Relaxed point defects in Al2SbP (I-42d)

Each is one defect in a periodic cell, named by the atoms that it adds and removes. Nearby atoms may have rearranged, and its site needn't be the most stable one. Unless it was free, the lattice is the bulk crystal's, which may come from another functional.

V in place of one Al atom (Al23P12Sb12V, charge +2), loosely relaxed in r2SCAN+rVV10:
48
Lattice="2.9071 -8.7213 -5.7703 2.9071 8.7213 -5.7703 8.7213 -2.9071 5.7703" pbc="T T T"
Sb 5.828 -2.922 -8.653
P 8.704 -0.005 -8.661
Al 4.315 -4.577 -7.243
Al 7.234 -1.241 -7.186
Al 4.329 1.186 -7.209
P 5.743 -5.853 -5.756
Sb 8.697 -2.938 -5.78
P 5.808 0.013 -5.771
P 11.627 -0.005 -5.752
P 5.829 5.789 -5.77
Sb 2.955 -8.679 -5.686
Sb 8.724 2.903 -5.745
V 4.617 -7.268 -4.291
Al 7.016 -4.373 -4.296
Al 12.824 -4.408 -4.287
Al 10.366 -1.459 -4.331
Al 4.577 -1.445 -4.338
Al 7.03 1.453 -4.313
Al 4.591 4.344 -4.333
Sb 2.924 -5.843 -2.947
Sb 8.73 -5.812 -2.892
P 5.808 -2.888 -2.897
P 11.616 -2.911 -2.909
Sb 2.897 0.009 -2.906
Sb 8.719 0.006 -2.891
P 5.804 2.91 -2.882
Sb 8.734 5.816 -2.853
Al 7.274 -1.674 -1.454
Al 4.361 1.656 -1.467
Al 10.171 1.679 -1.454
Al 10.172 -9.901 -1.449
Al 7.281 -7.462 -1.429
Al 4.42 -4.121 -1.433
Al 10.158 -4.119 -1.449
Al 1.517 -1.685 -1.443
Al 7.258 4.126 -1.444
Sb 11.624 -5.801 -0.018
P 8.715 -2.899 -0.012
Sb 5.825 0.011 -0.021
Sb 11.643 0.012 -0.031
P 8.731 2.91 -0.014
Al 9.914 -7.202 1.41
Al 7.504 -4.337 1.438
Al 4.167 -1.451 1.403
Al 9.957 -1.452 1.409
Al 7.494 1.461 1.432
P 8.721 -5.78 2.914
P 8.723 -0.01 2.859

V in place of one Al atom (Al23P12Sb12V, atomic moments summing to 1.8 μB), loosely relaxed in r2SCAN+rVV10:
48
Lattice="2.9071 -8.7213 -5.7703 2.9071 8.7213 -5.7703 8.7213 -2.9071 5.7703" pbc="T T T"
Sb 5.822 0.009 -11.505
Sb 5.81 -2.903 -8.66
P 8.741 -0.034 -8.616
Al 4.348 -4.579 -7.232
Al 7.26 -1.244 -7.197
Al 4.353 1.222 -7.222
P 5.826 -5.794 -5.811
Sb 8.722 -2.922 -5.769
P 5.808 0 -5.776
P 11.637 -0.004 -5.751
P 5.812 5.81 -5.77
V 4.658 -7.261 -4.312
Al 7.031 -4.36 -4.326
Al 12.843 -4.365 -4.329
Al 10.39 -1.455 -4.323
Al 4.574 -1.45 -4.335
Al 7.048 1.454 -4.341
Al 4.577 4.362 -4.335
Sb 2.901 -5.811 -2.902
Sb 8.714 -5.818 -2.884
P 5.805 -2.901 -2.894
P 11.618 -2.913 -2.89
Sb 2.901 0.002 -2.889
Sb 8.718 0.005 -2.886
P 5.823 2.912 -2.91
P 11.618 2.924 -2.877
Al 4.367 1.693 -1.473
Al 10.18 -9.941 -1.428
Al 7.282 -7.507 -1.427
Al 4.357 -4.133 -1.449
Al 10.161 -4.13 -1.446
Al 1.454 -1.67 -1.43
Al 7.259 -1.676 -1.449
Al 10.168 1.684 -1.444
Al 7.263 4.133 -1.449
Sb 5.819 -5.813 -0.008
Sb 11.621 -5.81 -0.015
P 8.712 -2.901 -0.006
Sb 5.803 0.005 -0.016
Sb 11.626 0.001 -0.014
P 8.712 2.906 -0.004
Al 9.941 -7.246 1.448
Al 7.489 -4.354 1.437
Al 4.139 -1.457 1.44
Al 9.948 -1.451 1.435
Al 7.48 1.453 1.438
Sb 5.826 -2.907 2.898
P 8.712 -0.003 2.875

V in place of one Al atom (Al23P12Sb12V, charge -2, atomic moments summing to 2.7 μB), loosely relaxed in r2SCAN+rVV10:
48
Lattice="2.9071 -8.7213 -5.7703 2.9071 8.7213 -5.7703 8.7213 -2.9071 5.7703" pbc="T T T"
Sb 5.811 -2.857 -8.702
P 8.728 -0.098 -8.496
Al 4.355 -4.528 -7.298
Al 4.397 1.241 -7.243
Al 7.286 -1.306 -7.13
P 5.815 -5.707 -5.93
P 5.805 -0.014 -5.763
P 5.791 5.831 -5.766
Sb 2.986 -8.631 -5.71
Sb 8.718 -2.993 -5.687
P 11.672 -0.026 -5.728
Al 12.887 -4.299 -4.396
Al 7.066 1.457 -4.359
V 4.878 -7.231 -4.295
Al 6.944 -4.439 -4.303
Al 4.556 -1.451 -4.328
Al 10.41 -1.475 -4.323
Al 4.572 4.372 -4.337
Sb 8.682 -5.864 -2.869
Sb 2.968 -5.847 -2.923
P 5.781 -2.905 -2.886
P 11.631 -2.922 -2.881
Sb 2.873 -0.008 -2.887
Sb 8.72 -0.007 -2.888
P 5.838 2.912 -2.932
P 11.62 2.906 -2.892
Al 10.145 -4.144 -1.46
Al 4.326 1.736 -1.505
Al 7.27 4.146 -1.46
Al 10.215 -9.967 -1.425
Al 7.271 -7.568 -1.382
Al 4.31 -4.139 -1.449
Al 1.393 -1.652 -1.4
Al 7.226 -1.667 -1.442
Al 10.173 1.681 -1.446
Sb 5.825 -5.801 -0.029
Sb 11.608 -5.814 -0.021
P 8.695 -2.905 -0.015
Sb 5.75 0.03 -0.025
Sb 11.627 -0.014 -0.014
P 8.721 2.915 -0.017
Al 7.478 -4.362 1.448
Al 9.93 -1.45 1.435
Al 7.465 1.465 1.414
Al 9.983 -7.287 1.492
Al 4.063 -1.413 1.476
P 8.694 0.017 2.847
Sb 5.814 -2.878 2.872

V in place of one Al atom (Al23P12Sb12V, charge -4, atomic moments summing to 2.8 μB), loosely relaxed in r2SCAN+rVV10:
48
Lattice="2.9071 -8.7213 -5.7703 2.9071 8.7213 -5.7703 8.7213 -2.9071 5.7703" pbc="T T T"
Sb 5.809 -2.82 -8.713
P 8.715 -0.064 -8.423
Al 4.355 -4.541 -7.352
Al 4.4 1.241 -7.234
Al 7.3 -1.319 -7.071
P 5.798 -5.756 -6.03
P 5.792 -0.018 -5.754
Sb 2.995 -8.578 -5.695
P 11.681 -0.045 -5.698
Sb 8.633 -3.085 -5.611
Al 12.878 -4.267 -4.412
Al 7.069 1.467 -4.371
V 4.966 -7.192 -4.273
Al 4.578 -1.484 -4.318
Al 10.389 -1.525 -4.345
Al 4.567 4.399 -4.342
Al 6.796 -4.685 -4.198
P 5.844 2.935 -2.97
Sb 2.994 -5.854 -2.896
P 5.79 -2.937 -2.883
P 11.629 -2.922 -2.871
Sb 2.89 -0.017 -2.915
Sb 8.728 -0.018 -2.921
Sb 8.738 -5.891 -2.847
Al 7.254 -1.691 -1.456
Al 4.362 1.73 -1.536
Al 10.159 1.694 -1.461
Al 7.239 4.19 -1.46
Al 10.202 -9.965 -1.435
Al 7.308 -7.573 -1.354
Al 10.181 -4.168 -1.434
Al 4.308 -4.114 -1.413
Al 1.387 -1.613 -1.386
Sb 5.792 0.027 -0.071
P 8.715 2.944 -0.05
Sb 11.634 -5.856 -0.016
Sb 5.847 -5.792 -0.031
P 8.711 -2.922 -0.024
P 2.876 -2.845 0.013
Sb 11.618 0.003 -0.03
Al 9.932 -1.458 1.425
Al 3.992 -1.253 1.436
Al 7.484 1.476 1.381
Al 9.995 -7.304 1.529
Al 7.466 -4.334 1.476
Sb 5.759 -2.819 2.835
P 8.681 0.01 2.804
P 8.717 -5.797 2.881

V in place of one Al atom (Al23P12Sb12V, charge -3, atomic moments summing to 3 μB), loosely relaxed in r2SCAN+rVV10:
48
Lattice="2.9071 -8.7213 -5.7703 2.9071 8.7213 -5.7703 8.7213 -2.9071 5.7703" pbc="T T T"
Sb 5.808 -2.831 -8.703
P 8.728 -0.083 -8.462
Al 4.359 -4.542 -7.326
Al 4.394 1.247 -7.246
Al 7.298 -1.306 -7.104
P 5.805 -5.735 -5.968
P 5.792 -0.015 -5.76
Sb 2.985 -8.595 -5.69
P 11.674 -0.022 -5.715
Sb 8.681 -3.038 -5.649
Al 12.875 -4.283 -4.412
Al 7.067 1.463 -4.372
V 4.929 -7.214 -4.273
Al 6.89 -4.556 -4.265
Al 4.561 -1.467 -4.327
Al 10.404 -1.491 -4.345
Al 4.57 4.391 -4.338
Sb 8.714 -5.872 -2.858
Sb 2.969 -5.848 -2.922
P 5.794 -2.921 -2.888
P 11.626 -2.918 -2.878
Sb 2.885 -0.012 -2.89
Sb 8.726 -0.01 -2.906
P 5.837 2.919 -2.949
Al 7.249 -1.678 -1.451
Al 4.343 1.731 -1.503
Al 10.167 1.687 -1.451
Al 7.253 4.163 -1.461
Al 10.197 -9.974 -1.427
Al 7.288 -7.565 -1.385
Al 10.17 -4.159 -1.447
Al 4.306 -4.13 -1.448
Al 1.387 -1.626 -1.381
Sb 5.834 -5.798 -0.035
Sb 11.622 -5.839 -0.016
P 2.885 -2.871 0.007
P 8.709 -2.917 -0.017
Sb 5.774 0.015 -0.045
Sb 11.622 -0.006 -0.015
P 8.709 2.92 -0.029
Al 9.935 -1.456 1.433
Al 7.468 1.462 1.401
Al 9.982 -7.288 1.513
Al 7.473 -4.352 1.457
Al 4.03 -1.334 1.454
P 8.682 0.007 2.831
P 8.713 -5.8 2.887
Sb 5.784 -2.859 2.852

V in place of one Al atom (Al23P12Sb12V, charge -1, atomic moments summing to 2.4 μB), loosely relaxed in r2SCAN+rVV10:
48
Lattice="2.9071 -8.7213 -5.7703 2.9071 8.7213 -5.7703 8.7213 -2.9071 5.7703" pbc="T T T"
Sb 5.801 -2.868 -8.703
P 8.709 -0.089 -8.548
Al 4.349 -4.529 -7.283
Al 7.261 -1.29 -7.159
Al 4.377 1.236 -7.233
P 5.849 -5.692 -5.914
P 5.8 -0.012 -5.765
Sb 2.943 -8.665 -5.711
Sb 8.742 -2.944 -5.729
P 11.653 -0.011 -5.737
Al 12.852 -4.32 -4.374
Al 7.054 1.453 -4.355
V 4.829 -7.236 -4.347
Al 7.019 -4.367 -4.333
Al 4.56 -1.454 -4.328
Al 10.408 -1.459 -4.311
Al 4.571 4.372 -4.343
Sb 2.944 -5.86 -2.928
Sb 8.681 -5.844 -2.872
P 5.791 -2.911 -2.888
P 11.616 -2.921 -2.874
Sb 2.892 0.002 -2.882
Sb 8.711 -0.001 -2.881
P 5.835 2.919 -2.93
P 11.619 2.917 -2.878
Al 4.322 -4.155 -1.46
Al 4.362 1.725 -1.493
Al 7.269 4.136 -1.452
Al 10.202 -9.957 -1.416
Al 7.268 -7.561 -1.411
Al 10.144 -4.142 -1.446
Al 1.418 -1.654 -1.405
Al 7.233 -1.674 -1.44
Al 10.17 1.68 -1.441
Sb 5.824 -5.815 -0.019
Sb 11.61 -5.814 -0.011
P 2.901 -2.905 -0.003
P 8.698 -2.901 -0.003
Sb 5.764 0.014 -0.013
Sb 11.622 -0.01 -0.009
P 8.71 2.902 -0.007
Al 7.48 -4.362 1.446
Al 9.937 -1.448 1.441
Al 7.46 1.457 1.428
Al 9.97 -7.277 1.486
Al 4.107 -1.458 1.482
Sb 5.826 -2.898 2.897
P 8.697 0.011 2.866

V in place of one Al atom (Al23P12Sb12V, charge +1, atomic moments summing to 1.1 μB), loosely relaxed in r2SCAN+rVV10:
48
Lattice="2.9071 -8.7213 -5.7703 2.9071 8.7213 -5.7703 8.7213 -2.9071 5.7703" pbc="T T T"
Sb 5.848 0.015 -11.471
Sb 5.814 -2.912 -8.659
P 8.706 -0.049 -8.637
Al 4.321 -4.571 -7.245
Al 7.237 -1.257 -7.176
Al 4.352 1.207 -7.23
P 5.772 -5.798 -5.778
Sb 8.716 -2.932 -5.769
P 5.807 0.012 -5.772
P 11.623 -0.007 -5.764
Sb 2.922 2.913 -5.8
P 5.822 5.799 -5.771
V 4.67 -7.269 -4.299
Al 7.028 -4.359 -4.305
Al 12.834 -4.374 -4.31
Al 10.378 -1.454 -4.326
Al 4.574 -1.444 -4.335
Al 7.04 1.458 -4.324
Al 4.585 4.356 -4.333
Sb 2.922 -5.81 -2.943
Sb 8.72 -5.819 -2.885
P 5.809 -2.888 -2.895
P 11.613 -2.91 -2.895
Sb 2.899 0.007 -2.895
Sb 8.719 0.008 -2.885
P 5.808 2.912 -2.888
Sb 8.741 5.809 -2.861
Al 4.381 -4.13 -1.453
Al 7.267 -1.672 -1.45
Al 4.355 1.676 -1.461
Al 10.182 -9.925 -1.434
Al 7.269 -7.485 -1.435
Al 10.155 -4.122 -1.446
Al 1.48 -1.673 -1.432
Al 10.174 1.683 -1.449
Al 7.264 4.126 -1.442
Sb 5.814 -5.812 0.001
Sb 11.62 -5.802 -0.017
P 8.711 -2.899 -0.007
Sb 5.811 0.009 -0.016
P 8.726 2.906 -0.004
Al 9.923 -7.233 1.421
Al 7.501 -4.355 1.437
Al 4.158 -1.464 1.421
Al 9.959 -1.453 1.418
Al 7.486 1.456 1.435
P 8.723 -5.794 2.901
P 8.717 -0.011 2.863

Be in place of one Al atom (Al63BeP32Sb32, charge -1), relaxed in r2SCAN+rVV10:
128
Lattice="0 -11.6284 -11.5406 -11.6284 0 -11.5406 11.6284 0 -11.5406" pbc="T T T"
Al -1.412 -10.37 -30.341
P 0 -11.626 -28.864
Al -4.589 -10.165 -27.408
Al 1.227 -10.169 -27.426
Al -1.234 -7.27 -27.418
P -5.828 -8.726 -25.952
P -0.003 -8.722 -25.969
P -0.002 -2.902 -25.957
Al 4.357 -9.953 -24.528
Al -7.312 -9.929 -24.485
Al -1.461 -9.949 -24.529
Al -4.37 -7.49 -24.522
Al 1.452 -7.491 -24.528
Al -1.462 -4.133 -24.526
Sb -5.825 -11.627 -23.08
P -2.911 -8.721 -23.08
P 2.905 -8.721 -23.081
Sb -5.829 -5.823 -23.069
Sb -0.001 -5.812 -23.08
Sb -11.533 -11.547 -22.979
P -8.796 -8.808 -22.998
Al -7.537 -7.308 -21.657
Al -1.644 -1.413 -21.672
Be -9.91 -10.18 -21.65
Al -4.146 -10.178 -21.64
Al 1.676 -10.178 -21.64
Al 7.502 -10.179 -21.64
Al -1.683 -7.264 -21.641
Al 4.134 -7.264 -21.639
Al -4.137 -4.36 -21.643
Al 1.678 -4.352 -21.636
P -8.805 -11.532 -20.274
Sb -11.523 -8.814 -20.303
Sb -5.826 -8.722 -20.2
Sb -0.004 -8.722 -20.196
Sb 5.813 -8.722 -20.199
P -8.727 -5.824 -20.197
P -2.91 -5.813 -20.192
P 2.906 -5.813 -20.192
P 8.727 -5.826 -20.199
Sb -0.005 -2.899 -20.198
P -2.899 -0.001 -20.196
Al -7.309 -10.419 -18.796
Al -1.456 -10.401 -18.751
Al 4.363 -10.398 -18.752
Al -10.213 -7.08 -18.796
Al -4.372 -7.049 -18.76
Al 1.451 -7.044 -18.751
Al 7.268 -7.043 -18.751
Al -7.275 -4.595 -18.76
Al -1.447 -4.583 -18.757
Al 4.364 -4.577 -18.754
Al -4.359 -1.222 -18.758
Al 1.469 -1.184 -18.801
P -5.831 -11.623 -17.323
Sb -8.722 -8.716 -17.323
Sb -2.909 -8.717 -17.306
Sb 2.906 -8.722 -17.306
Sb 8.729 -8.729 -17.324
P -5.817 -5.815 -17.31
P -0.003 -5.818 -17.305
P 5.811 -5.814 -17.308
Sb -8.721 -2.91 -17.31
Sb -2.909 -2.906 -17.311
Sb 2.895 -2.893 -17.328
P -5.815 -0.001 -17.307
Al -4.591 -10.179 -15.873
Al 1.227 -10.176 -15.856
Al -7.049 -7.276 -15.875
Al -1.221 -7.28 -15.857
Al 4.584 -7.267 -15.861
Al -10.408 -4.359 -15.87
Al -4.59 -4.358 -15.869
Al 1.233 -4.358 -15.871
Al 7.041 -4.358 -15.869
Al -7.05 -1.451 -15.862
Al 4.583 -1.459 -15.88
Al -1.222 -1.449 -15.88
Sb -2.904 -11.624 -14.418
P -5.813 -8.721 -14.425
P 0.002 -8.728 -14.409
Sb -8.721 -5.81 -14.428
Sb -2.91 -5.816 -14.429
Sb 2.895 -5.826 -14.415
Sb 8.717 -5.817 -14.427
P -5.818 -2.908 -14.423
P -0.003 -2.907 -14.428
P 5.809 -2.908 -14.426
Sb -8.726 -0.002 -14.413
Sb -2.911 -0.004 -14.431
Sb 2.904 0.001 -14.435
Al -4.351 -7.501 -12.978
Al -7.28 -4.127 -12.976
Al -1.452 -4.142 -12.981
Al 4.357 -4.145 -12.986
Al -4.367 -1.673 -12.978
Al 1.456 -1.679 -12.989
Al 7.272 -1.68 -12.988
Al -1.419 -9.986 -12.941
Al 1.478 -7.537 -12.94
Al -10.209 -1.644 -12.944
P -2.897 -8.724 -11.535
Sb -5.816 -5.815 -11.545
Sb -0.003 -5.825 -11.541
P -8.727 -2.895 -11.535
P -2.91 -2.91 -11.541
P 2.905 -2.909 -11.541
P 8.725 -2.898 -11.537
Sb -0.004 -0.001 -11.543
Sb 5.812 -0.001 -11.541
Al -1.639 -7.309 -10.064
Al -4.137 -4.367 -10.095
Al 1.678 -4.375 -10.104
Al -1.684 -1.453 -10.098
Al 4.133 -1.453 -10.1
Al -7.542 -1.403 -10.078
Sb -5.831 -2.897 -8.672
Sb -0.002 -2.911 -8.66
Sb 5.811 -2.908 -8.653
P -2.911 -0.001 -8.653
P 2.904 -0.001 -8.652
Al -1.457 -4.591 -7.214
Al -4.376 -1.233 -7.218
Al 1.446 -1.233 -7.212
P 0 -5.822 -5.778
Sb -2.911 -2.906 -5.773
P -0.003 -0.002 -5.765
Al -1.235 -1.458 -4.323
